Relaxed structures from a DFT study of rutile TiO2; (101) film strained 25% of the way to the lattice of IrO2

They can include metastable forms, forms that only their symmetry keeps from distorting, and reference structures, such as a clean host or a free molecule. Many lattices were held, and may come from another functional. Learned potentials proposed many of the starting structures, and made any amorphous part.

A crystal, started in the rutile structure (TiO2), relaxed in PBEsol while clamped as a (101) film:
{"group": "P2_1/c", "cell": {"a": 2.941, "b": 4.563, "c": 5.457, "beta": 122.49}, "sites": [["O", "4e", 0.3067, 0.1977, 0.8064], ["Ti", "2a", 0, 0, 0]]}

A crystal, started in the rutile structure (TiO2), relaxed in r2SCAN+rVV10 while clamped as a (101) film:
{"group": "P2_1/c", "cell": {"a": 2.953, "b": 4.556, "c": 5.457, "beta": 122.65}, "sites": [["O", "4e", 0.3067, 0.1978, 0.8064], ["Ti", "2a", 0, 0, 0]]}

A crystal, started in the rutile structure (TiO2), relaxed in LDA while clamped as a (101) film:
{"group": "P2_1/c", "cell": {"a": 2.921, "b": 4.524, "c": 5.414, "beta": 122.54}, "sites": [["O", "4e", 0.3066, 0.1984, 0.8062], ["Ti", "2a", 0, 0, 0]]}
